Relaxed point defects in BiNbK2O6 (Pmc21)

Each is one defect in a periodic cell, named by the atoms that it adds and removes. Nearby atoms may have rearranged, and its site needn't be the most stable one. Unless it was free, the lattice is the bulk crystal's, which may come from another functional.

Nb in place of one O atom (Bi8K16Nb9O47, charge +5), loosely relaxed in r2SCAN:
80
Lattice="0 11.5655 0 -8.1726 5.7828 -5.8056 -8.1726 5.7828 5.8056" pbc="T T T"
O -8.086 11.228 -4.753
O -8.753 6.444 -4.176
O -8.2 14.206 -4.203
Nb -7.62 7.543 -3.122
O -6.005 4.397 -3.03
O -6.525 9.376 -3.004
O -10.353 10.384 -2.985
K -5.973 13.1 -2.95
Bi -8.322 10.514 -2.89
K -10.371 13.123 -2.895
Bi -8.16 15.765 -2.862
Nb -4.033 4.234 -2.78
K -5.158 7.091 -2.781
Nb -12.301 15.891 -2.773
O -10.307 15.929 -2.787
K -10.725 18.746 -2.767
Nb -12.331 10.181 -2.741
O -8.696 8.575 -1.931
O -7.663 6.142 -1.818
O -8.041 12.118 -1.773
O -4.305 11.503 -1.585
O -12.263 8.764 -1.472
O -3.956 8.756 -1.478
O -12.447 11.626 -1.48
O -12.379 14.431 -1.476
O -4.111 14.404 -1.545
O -12.355 17.3 -1.461
O -3.954 5.622 -1.411
O -8.132 14.808 -1.048
O -2.187 12.897 -0.416
O -10.237 13.016 -0.154
O -6.034 7.387 -0.119
K -5.94 4.374 -0.009
K -2.164 4.354 -0.005
O -2.1 7.186 0.031
K -10.343 10.024 0.014
K -5.986 10.103 -0.006
O -6.046 13.076 0.031
K -14.159 15.88 0.017
K -10.333 15.92 0.03
O -10.287 18.671 -0.049
O -14.233 18.839 -0.035
Bi -8.163 7.184 0.122
K -14.202 10.108 0.068
K -2.133 10.119 0.136
Nb -12.073 13.028 0.066
Nb -4.132 13.014 0.13
Bi -8.112 13.078 0.079
Nb -12.307 18.751 0.123
Nb -4.04 7.235 0.179
O -14.817 13.335 0.851
O -8.202 11.245 0.99
O -8.115 17.013 1.202
O -12.189 11.58 1.282
O -3.971 2.861 1.367
O -4.166 5.847 1.437
O -4.044 8.68 1.435
O -4.064 11.57 1.384
O -12.176 14.443 1.385
O -12.358 17.322 1.424
O -12.214 20.186 1.393
O -8.204 8.477 1.698
O -8.297 14.082 1.843
O -6.04 15.771 2.75
K -6.008 7.313 2.813
O -6.066 10.136 2.799
Bi -8.166 10.207 2.826
K -10.352 18.798 2.779
O -10.255 10.086 2.851
K -5.99 13.018 2.93
Bi -8.118 15.836 2.891
O -10.234 16.092 2.93
K -10.288 12.95 2.993
Nb -12.1 15.921 3.009
O -8.126 11.879 4.004
O -7.653 5.861 4.194
O -8.098 9.048 4.606
O -8.241 14.798 4.654
Bi -8.347 7.239 5.442
Bi -8.171 13.008 5.722

Nb in place of one O atom (Bi8K16Nb9O47, charge +7), loosely relaxed in r2SCAN:
80
Lattice="0 11.5655 0 -8.1726 5.7828 -5.8056 -8.1726 5.7828 5.8056" pbc="T T T"
Bi -8.151 13.031 -5.742
O -8.209 11.284 -4.654
O -8.129 17.143 -4.598
O -8.296 8.46 -4.1
O -8.204 14.18 -4.049
O -6.049 4.315 -2.984
K -6.108 7.234 -3.011
O -6.002 10.066 -2.966
O -10.296 15.971 -2.982
Nb -4.09 4.214 -2.885
Nb -12.024 9.717 -2.871
Bi -8.101 10.134 -2.919
Nb -4.097 10.229 -2.888
K -10.31 13.039 -2.852
K -6.063 13.047 -2.864
Bi -8.165 15.926 -2.925
O -10.241 10.202 -2.793
K -10.111 18.689 -2.83
Nb -12.223 16.164 -2.643
O -12.712 11.718 -2.096
O -8.093 11.825 -1.761
O -4.195 5.85 -1.595
O -4.055 2.931 -1.51
O -7.906 5.983 -1.523
O -4.134 11.547 -1.474
O -12.229 14.622 -1.524
O -12.203 8.677 -1.365
O -4.099 8.693 -1.424
O -12.183 17.504 -1.405
O -8.296 14.692 -1.253
O -8.07 8.943 -1.184
Nb -3.991 7.18 -0.339
K -6.111 15.666 -0.272
O -10.333 12.945 -0.158
O -2.095 12.899 -0.129
Bi -8.193 13.016 -0.057
Bi -0.007 1.469 -0.006
K -2.11 4.274 -0.018
Bi -8.239 7.309 0.043
K -2.084 10.112 0.048
K -14.19 10.203 -0.026
K -10.27 10.153 0.045
Nb -4.076 12.84 0.039
O -6.021 13.045 0.023
O -14.19 18.8 0.028
K -6.076 10.154 0.055
O -14.234 13.175 0.065
K -10.217 15.92 0.067
K -14.238 15.975 0.064
O -10.268 18.709 0.103
O -2.212 7.291 0.198
Nb -12.247 13.122 0.178
Nb -12.279 18.816 0.192
O -5.595 7.514 0.821
O -4.182 5.389 1.145
O -8.198 11.369 1.164
O -12.274 11.617 1.285
O -7.599 5.756 1.389
O -12.216 8.7 1.435
O -4.051 11.476 1.36
O -3.89 14.256 1.537
O -12.156 14.494 1.463
O -12.265 17.362 1.486
O -8.359 14.307 1.599
O -8.171 8.517 1.733
Nb -5.637 5.965 2.128
O -6.042 15.671 2.577
K -10.309 13.015 2.793
O -10.329 10.245 2.87
Bi -8.23 10.279 2.913
O -6.025 10.392 2.879
K -6.141 13.039 2.889
O -10.281 16.055 2.949
K -10.21 7.28 2.977
Bi -8.242 15.831 2.954
K -6.264 8.071 3.474
O -7.744 5.99 4.047
O -8.295 11.972 4.1
O -8.255 9.013 4.607
O -8.142 14.741 4.691

Nb in place of one O atom (Bi8K16Nb9O47, charge +4, atomic moments summing to 0.9 μB), loosely relaxed in r2SCAN:
80
Lattice="0 11.5655 0 -8.1726 5.7828 -5.8056 -8.1726 5.7828 5.8056" pbc="T T T"
O -8.056 11.384 -4.713
O -8.213 14.34 -4.27
O -8.656 6.603 -4.138
Nb -7.485 7.824 -3.117
O -5.955 4.361 -3.015
K -6.035 13.083 -2.959
O -6.19 9.297 -2.933
O -10.46 10.38 -2.892
Bi -8.422 10.443 -2.942
K -10.324 13.156 -2.914
Bi -8.146 15.891 -2.881
Nb -4.014 4.172 -2.755
K -5.113 6.946 -2.789
Nb -4.028 10.058 -2.784
Nb -12.29 15.908 -2.774
O -10.329 15.969 -2.797
Nb -12.399 10.185 -2.719
K -10.646 18.815 -2.728
O -7.572 6.345 -1.877
O -8.054 12.013 -1.792
O -4.318 11.447 -1.579
O -8.46 8.667 -1.502
O -3.932 8.689 -1.461
O -12.315 8.763 -1.463
O -12.556 11.63 -1.475
O -4.098 14.336 -1.537
O -12.377 14.448 -1.484
O -12.36 17.324 -1.476
O -3.92 5.543 -1.372
O -8.134 14.785 -1.128
O -2.182 12.872 -0.38
O -10.247 12.976 -0.226
O -14.238 18.873 -0.063
K -5.954 4.352 -0.021
K -2.149 4.356 0.044
O -2.101 7.178 0.016
O -6.038 7.372 -0.043
K -10.352 10.019 0.01
K -6.033 10.089 -0.022
O -6.056 13.039 0.008
Bi -8.129 13.059 0.014
K -14.183 15.92 -0.011
K -10.351 15.896 0.013
O -10.288 18.634 -0.044
Bi -8.171 7.242 0.093
K -14.238 10.1 0.078
K -2.141 10.117 0.114
Nb -12.088 13.008 0.054
Nb -4.128 12.997 0.14
Nb -12.315 18.73 0.137
Nb -4.047 7.229 0.202
O -14.733 13.404 0.784
O -8.226 11.251 1.011
O -8.137 17.008 1.088
O -12.159 11.541 1.241
O -4.001 2.846 1.37
O -4.034 8.678 1.441
O -4.069 11.563 1.399
O -12.132 14.392 1.372
O -12.401 17.3 1.421
O -12.203 20.158 1.41
O -4.173 5.837 1.454
O -8.229 8.393 1.779
O -8.323 14.088 1.774
O -6.117 15.774 2.71
K -6.018 7.321 2.825
O -10.236 10.059 2.841
O -6.084 10.126 2.773
Bi -8.164 10.19 2.828
Bi -8.187 15.853 2.822
K -10.374 18.722 2.801
K -6.017 13.022 2.911
O -10.289 16.04 2.872
K -10.277 12.929 2.979
O -8.122 11.871 4.008
O -7.729 5.87 4.155
O -8.139 9.069 4.641
O -8.271 14.797 4.588
Bi -8.326 7.243 5.478
Bi -8.176 13.059 5.705

Nb in place of one K atom (Bi8K15Nb9O48, charge +4), loosely relaxed in r2SCAN:
80
Lattice="0 11.5655 0 -8.1726 5.7828 -5.8056 -8.1726 5.7828 5.8056" pbc="T T T"
O -7.75 11.242 -4.765
O -8.139 17.155 -4.588
O -8.494 8.432 -4.103
O -8.275 14.202 -4.118
O -5.995 9.841 -3.4
O -6.025 4.304 -2.956
Bi -8.118 10.117 -2.982
Nb -12.221 10.04 -2.891
O -10.276 10.27 -2.905
K -10.287 13.024 -2.853
K -6.059 13.055 -2.934
Bi -8.176 15.898 -2.914
Nb -4.084 4.313 -2.754
K -6.072 7.19 -2.849
K -10.281 18.719 -2.82
Nb -4.013 10.118 -2.696
O -10.344 15.926 -2.745
O -8.013 11.789 -1.754
O -8.107 5.985 -1.655
O -12.183 8.628 -1.49
O -4.083 8.685 -1.486
O -4.188 11.552 -1.481
O -4.111 5.764 -1.431
O -12.357 11.576 -1.428
O -4.105 14.448 -1.432
O -12.527 14.574 -1.278
O -8.141 8.93 -1.237
O -8.082 14.66 -1.228
O -12.726 17.013 -1.144
O -10.294 13.025 -0.091
O -2.095 13.012 -0.143
O -14.238 19.03 -0.05
K -6.078 4.325 0.028
K -2.015 4.331 0.025
Bi -8.176 7.25 0.004
O -2.115 7.152 0.022
O -6.025 7.299 0.027
K -10.257 10.047 0.016
K -14.268 10.132 0.012
K -6.088 10.125 -0.005
Nb -12.181 12.805 0.007
Bi -8.124 12.996 -0.005
Bi -16.289 13.091 0.012
K -10.12 15.905 0.005
O -10.346 18.651 -0.03
Nb -4.083 7.108 0.084
K -2.085 10.125 0.076
O -5.995 12.999 0.08
Nb -4.046 13.063 0.069
Nb -12.302 18.893 0.064
Nb -13.408 15.673 0.207
O -14.169 13.486 0.299
O -8.268 11.308 1.159
O -8.079 17.147 1.248
O -12.137 14.644 1.25
O -12.521 17.182 1.298
O -3.994 2.898 1.446
O -4.106 5.777 1.449
O -12.25 11.575 1.445
O -4.033 8.658 1.523
O -4.008 11.604 1.52
O -12.209 20.167 1.464
O -8.28 8.445 1.72
O -8.204 14.241 1.681
O -6.068 10.15 2.661
Nb -4.127 10.095 2.787
O -6 4.268 2.908
K -6.056 7.265 2.865
Bi -8.155 10.154 2.92
K -10.3 13.035 2.897
K -6.042 13.018 2.901
Bi -8.129 15.923 2.921
O -10.293 16.01 2.882
K -10.287 18.759 2.905
O -10.289 10.091 3.001
O -8.178 11.929 3.992
O -8.005 6.087 4.135
O -8.272 14.755 4.617
O -7.721 9.099 4.711
Bi -8.157 13.008 5.771

Bi in place of one O atom (Bi9K16Nb8O47, charge +1), relaxed in r2SCAN:
80
Lattice="0 11.5655 0 -8.1726 5.7828 -5.8056 -8.1726 5.7828 5.8056" pbc="T T T"
O -8.376 11.365 -4.719
O -8.047 17.197 -4.396
O -8.111 14.164 -4.073
O -5.957 10.192 -2.993
O -10.283 15.886 -2.975
O -10.415 9.83 -2.877
Bi -8.113 10.143 -2.92
K -10.244 12.975 -2.886
K -6.047 12.975 -2.856
Bi -8.154 15.843 -2.878
Nb -4.074 4.314 -2.777
K -6.079 7.148 -2.823
Nb -4.059 9.979 -2.849
O -6.015 15.76 -2.837
Nb -12.228 15.844 -2.691
K -10.265 18.607 -2.696
Nb -12.389 10.083 -2.576
O -8.145 5.845 -1.559
O -4.113 5.834 -1.605
O -8.195 11.72 -1.625
O -4.154 8.677 -1.451
O -4.056 11.549 -1.457
O -12.217 11.58 -1.451
O -8.064 8.607 -1.426
O -12.161 14.429 -1.431
O -12.226 17.297 -1.444
O -3.854 3.031 -1.272
O -12.406 20.282 -1.321
O -8.238 14.641 -1.207
K -1.811 5.34 -1.001
O -2.083 7.539 -0.095
O -14.133 13.096 -0.064
O -6.077 13.064 -0.085
K -6.081 4.31 0.043
Bi -8.142 7.174 0.028
K -6.092 9.935 -0.002
K -10.201 10.052 -0.015
Nb -4.214 12.68 0.047
Bi -8.179 13.014 0.022
Bi -16.284 13.053 0.037
K -14.223 15.939 -0.011
K -10.247 15.884 0.046
O -10.288 18.824 -0.021
Bi -16.256 18.875 -0.031
O -5.989 7.097 0.078
Nb -4.056 7.252 0.146
K -2.025 10.155 0.076
Nb -12.232 12.968 0.14
O -10.263 12.964 0.057
O -14.181 18.703 0.079
K -14.212 10.136 0.193
Nb -12.219 18.742 0.238
O -2.25 12.977 0.324
Bi -2.529 3.58 0.783
O -8.026 11.276 1.11
O -3.815 5.598 1.247
O -8.259 17.128 1.287
O -4.227 11.402 1.398
O -12.316 11.565 1.409
O -4.093 8.54 1.507
O -12.206 14.442 1.477
O -12.151 17.313 1.478
O -12.254 20.158 1.525
O -8.097 8.457 1.643
O -4.237 14.339 1.576
O -8.105 14.233 1.723
O -10.3 10.166 2.614
O -6.077 4.47 2.848
Bi -8.093 10.146 2.826
K -10.275 13.105 2.803
O -6.004 10.028 2.944
K -5.948 13.005 2.93
Bi -8.178 15.924 2.948
K -6.065 7.241 2.955
K -10.221 7.265 2.969
O -10.259 15.848 3.002
O -7.982 12.013 3.92
O -8.198 6.033 4.201
O -8.352 9.045 4.552
O -7.975 14.83 4.682

Bi in place of one O atom (Bi9K16Nb8O47, charge +3), loosely relaxed in r2SCAN:
80
Lattice="0 11.5655 0 -8.1726 5.7828 -5.8056 -8.1726 5.7828 5.8056" pbc="T T T"
O -8.197 11.273 -4.706
O -8.199 17.095 -4.654
O -8.292 8.424 -4.127
O -8.172 14.119 -4.081
O -10.326 15.88 -3.076
K -6.133 7.223 -2.958
Bi -8.129 10.139 -2.965
O -6.013 10.099 -3.026
O -6.053 15.842 -3.025
Bi -8.188 15.879 -2.974
O -10.274 10.177 -2.907
K -10.362 13.032 -2.892
K -6.051 13.025 -2.851
K -10.179 18.725 -2.876
Nb -4.123 4.292 -2.827
Nb -12.114 9.864 -2.837
Nb -4.106 10.17 -2.806
Nb -12.221 16.109 -2.698
O -12.569 11.606 -1.898
O -8.139 11.788 -1.752
O -4.247 5.843 -1.57
O -8.059 5.856 -1.598
O -4.083 2.919 -1.503
O -4.147 8.635 -1.494
O -4.147 11.533 -1.481
O -12.196 8.683 -1.423
O -12.182 14.641 -1.448
O -12.109 17.465 -1.448
O -8.057 8.893 -1.336
O -8.268 14.621 -1.316
Nb -3.874 7.209 -0.161
O -10.353 12.905 -0.166
K -6.139 15.679 -0.203
O -2.129 12.904 -0.125
Bi -8.209 12.986 -0.069
Bi -0.039 1.439 -0.011
K -2.166 4.281 0.014
O -10.269 7.27 0.038
Bi -8.23 7.27 -0.017
O -2.061 7.283 0.046
K -10.268 10.135 0.006
K -2.154 10.119 0.027
K -14.19 10.187 -0.029
O -6.042 13.016 -0.011
K -10.203 15.898 0.049
Bi -16.24 18.794 0.009
O -14.156 18.767 -0.046
K -6.087 10.143 0.067
Nb -4.097 12.934 0.08
K -14.174 15.991 0.109
O -14.244 13.083 0.164
Nb -12.244 13.059 0.169
Nb -12.224 18.806 0.204
O -4.212 5.55 1.08
O -8.229 11.354 1.172
O -4.596 8.229 1.261
O -12.257 11.569 1.329
O -8.014 17.072 1.283
O -12.232 8.686 1.432
O -4.064 11.533 1.374
O -12.161 14.454 1.429
O -3.986 14.336 1.463
O -12.211 17.361 1.464
O -8.344 14.221 1.601
O -7.959 8.548 1.696
Bi -5.892 6.21 2.187
O -6.064 15.688 2.685
K -10.338 12.991 2.818
O -10.339 10.198 2.875
Bi -8.236 10.237 2.903
O -6.02 10.466 2.941
K -6.096 13.055 2.873
Bi -8.249 15.789 2.93
K -10.193 7.272 2.951
O -10.314 15.949 2.992
K -6.236 8.255 3.758
O -7.852 6.044 4.019
O -8.274 11.959 4.057
O -8.357 9.013 4.653
O -8.156 14.754 4.699

Bi in place of one O atom (Bi9K16Nb8O47, charge +5), loosely relaxed in r2SCAN:
80
Lattice="0 11.5655 0 -8.1726 5.7828 -5.8056 -8.1726 5.7828 5.8056" pbc="T T T"
O -8.376 11.365 -4.594
O -8.092 17.197 -4.489
O -7.604 8.467 -4.144
O -8.173 14.191 -4.102
O -6.081 10.466 -3.08
O -10.226 9.903 -2.96
K -10.218 12.998 -2.977
Nb -12.222 9.908 -2.866
Bi -8.156 10.181 -2.867
O -10.309 15.787 -2.942
Bi -8.198 15.846 -2.889
O -6.036 15.834 -2.91
K -6.102 13.096 -2.843
Nb -12.263 15.947 -2.801
K -10.194 18.73 -2.842
Nb -3.903 10.491 -2.737
Nb -4.085 4.258 -2.641
K -6.275 6.753 -2.397
O -4.398 8.69 -2.227
O -8.269 11.829 -1.658
O -12.082 11.356 -1.453
O -12.254 17.279 -1.481
O -8.43 17.382 -1.502
O -12.24 20.154 -1.477
O -4.008 2.865 -1.425
O -4.101 5.701 -1.398
O -12.241 14.446 -1.364
O -7.978 8.793 -1.306
O -3.923 11.629 -1.309
O -8.124 14.67 -1.161
Nb -12.054 12.807 -0.358
K -14.494 16.31 -0.379
O -14.259 13.116 -0.297
O -2.173 7.33 -0.139
K -2.137 4.346 0.024
Bi -0.054 7.264 -0.02
K -10.163 10.018 -0.006
K -5.997 10.038 0.015
Bi -8.091 13.006 0.036
O -5.97 12.978 -0.01
K -10.244 15.929 -0.017
O -14.233 18.828 0.013
O -10.306 18.824 0.032
O -6.052 7.139 0.083
Bi -8.2 7.206 0.054
K -2.055 10.107 0.115
K -14.202 10.155 0.093
O -10.242 13.021 0.063
K -6.08 15.849 0.092
Nb -12.272 18.888 0.121
O -2.065 1.535 0.196
Nb -4.049 12.979 0.217
Nb -4.086 7.106 0.254
O -8.088 11.262 1.127
O -8.172 17.065 1.239
O -4.09 8.637 1.379
O -12.263 8.683 1.428
O -4.115 14.466 1.447
O -12.231 17.292 1.419
O -3.992 5.761 1.529
O -4.057 11.573 1.502
O -12.547 12.331 1.462
Bi -13.617 14.394 1.508
O -8.189 8.434 1.705
O -8.118 14.146 1.779
O -10.351 10.224 2.738
O -5.976 4.358 2.946
K -6.111 7.22 2.864
K -10.234 7.346 2.927
Bi -8.217 10.14 2.868
O -6.056 10.061 2.87
K -10.352 13.019 2.92
O -10.258 15.846 2.889
Bi -8.108 15.878 2.919
K -6.05 12.975 2.954
O -8.28 6.014 4.069
O -8.18 11.851 4.064
O -8.353 8.934 4.581
O -8.119 14.795 4.681
Bi -8.171 7.194 5.747

Bi in place of one O atom (Bi9K16Nb8O47, charge +4, atomic moments summing to 0.9 μB), loosely relaxed in r2SCAN:
80
Lattice="0 11.5655 0 -8.1726 5.7828 -5.8056 -8.1726 5.7828 5.8056" pbc="T T T"
O -8.204 11.276 -4.688
O -8.194 17.081 -4.648
O -8.29 8.42 -4.107
O -8.171 14.125 -4.073
O -10.312 15.899 -3.052
O -6.06 4.292 -3.003
K -6.102 7.234 -2.958
Bi -8.127 10.127 -2.951
O -6.015 10.092 -3.008
Bi -8.182 15.882 -2.959
O -10.264 10.151 -2.874
K -10.365 13.027 -2.898
K -6.049 13.026 -2.85
K -10.207 18.719 -2.891
Nb -4.119 4.288 -2.83
Nb -12.114 9.853 -2.841
Nb -4.1 10.175 -2.81
Nb -12.222 16.103 -2.698
O -12.565 11.604 -1.902
O -8.141 11.801 -1.766
O -4.228 5.838 -1.571
O -8.045 5.952 -1.641
O -4.076 2.917 -1.51
O -4.125 8.64 -1.499
O -4.139 11.535 -1.481
O -12.181 14.635 -1.455
O -12.22 8.674 -1.429
O -12.136 17.455 -1.448
O -8.027 8.914 -1.252
O -8.265 14.664 -1.273
Nb -3.863 7.21 -0.174
O -10.34 12.911 -0.164
K -6.105 15.683 -0.197
O -2.125 12.901 -0.114
Bi -8.205 12.99 -0.066
Bi -0.039 1.434 -0.001
K -2.162 4.281 0.013
Bi -8.288 7.264 -0.013
O -2.055 7.291 0.047
K -10.304 10.143 -0.004
K -2.148 10.115 0.03
K -14.193 10.188 -0.029
O -6.049 13.016 -0.007
Bi -16.253 18.796 0.011
O -14.174 18.759 -0.049
O -10.298 18.833 0.034
K -6.056 10.145 0.069
Nb -4.096 12.929 0.079
K -10.23 15.896 0.06
K -14.186 15.989 0.115
O -14.248 13.079 0.173
Nb -12.241 13.059 0.168
Nb -12.26 18.806 0.203
O -4.186 5.551 1.084
O -8.231 11.318 1.135
O -7.982 17.09 1.213
O -4.602 8.218 1.253
O -12.255 11.572 1.328
O -12.258 8.686 1.427
O -4.062 11.532 1.375
O -12.162 14.455 1.426
O -3.99 14.338 1.458
O -12.229 17.362 1.464
O -8.351 14.215 1.617
O -7.945 8.464 1.715
Bi -5.851 6.231 2.18
O -6.072 15.697 2.662
O -10.331 10.18 2.842
K -10.337 12.99 2.821
Bi -8.233 10.236 2.888
O -6.032 10.451 2.914
K -6.1 13.052 2.88
Bi -8.236 15.807 2.923
K -10.214 7.273 2.963
O -10.3 15.975 2.969
K -6.239 8.252 3.777
O -7.849 6.044 4.012
O -8.278 11.945 4.061
O -8.372 9.003 4.632
O -8.154 14.75 4.686

Bi in place of one K atom (Bi9K15Nb8O48, charge +2), loosely relaxed in r2SCAN:
80
Lattice="0 11.5655 0 -8.1726 5.7828 -5.8056 -8.1726 5.7828 5.8056" pbc="T T T"
O -8.022 11.211 -4.701
O -8.222 17.087 -4.633
O -8.219 8.376 -4.064
O -8.113 14.16 -4.104
O -6.078 10.105 -3.196
O -6.061 4.381 -2.949
K -6.052 7.215 -2.873
O -10.3 10.119 -2.908
Bi -8.206 10.089 -2.89
K -10.298 13.04 -2.854
K -6.02 13.039 -2.853
O -10.292 15.856 -2.926
Bi -8.176 15.899 -2.916
K -10.323 18.769 -2.883
Nb -12.274 10.182 -2.824
Nb -12.271 15.888 -2.77
Nb -4.093 4.347 -2.727
Nb -4.018 10.11 -2.741
O -8.134 11.816 -1.752
O -8.212 6.045 -1.716
O -4.069 5.762 -1.464
O -4.123 8.678 -1.5
O -12.27 11.539 -1.474
O -4.13 11.523 -1.506
O -12.319 14.471 -1.496
O -4.12 14.477 -1.485
O -12.287 17.283 -1.451
O -12.302 20.215 -1.459
O -8.135 14.708 -1.202
O -8.126 8.95 -1.15
O -10.296 13.044 -0.051
O -2.121 13.055 -0.103
K -6.046 4.32 0.031
K -2.113 4.32 0.023
Bi -8.15 7.215 0.007
O -6.044 7.186 -0.027
O -2.119 7.212 0.006
K -10.307 10.141 0.03
K -2.138 10.114 0.045
K -14.226 10.158 0.047
O -14.245 12.994 0.004
Bi -8.177 13.005 -0.005
O -6.06 12.997 -0.002
K -10.282 15.889 0.01
O -14.254 18.492 -0.044
O -10.288 18.785 0.005
Nb -12.199 18.925 0.032
Nb -4.096 7.228 0.146
K -6.033 10.136 0.058
Nb -12.271 12.984 0.122
Nb -4.092 13.026 0.161
Bi -14.008 16.161 0.336
O -8.212 11.291 1.167
O -8.175 17.065 1.171
O -12.334 14.518 1.333
O -12.359 17.278 1.331
O -4.079 2.888 1.432
O -4.102 8.65 1.402
O -12.237 11.611 1.428
O -4.054 11.597 1.415
O -12.316 20.209 1.39
O -4.083 5.783 1.458
O -8.171 8.375 1.743
O -8.185 14.188 1.727
O -6.063 10.172 2.838
O -6.046 4.333 2.876
O -10.293 10.049 2.881
Bi -8.178 10.115 2.901
K -10.329 13.005 2.904
K -6.056 13.007 2.921
O -10.285 15.889 2.865
Bi -8.158 15.904 2.9
K -10.35 18.783 2.907
K -6.05 7.256 2.956
O -8.191 6.063 4.059
O -8.24 11.848 4.05
O -8.124 14.742 4.633
O -7.98 9.016 4.691
Bi -8.186 7.235 5.794
Bi -8.201 13.009 5.779
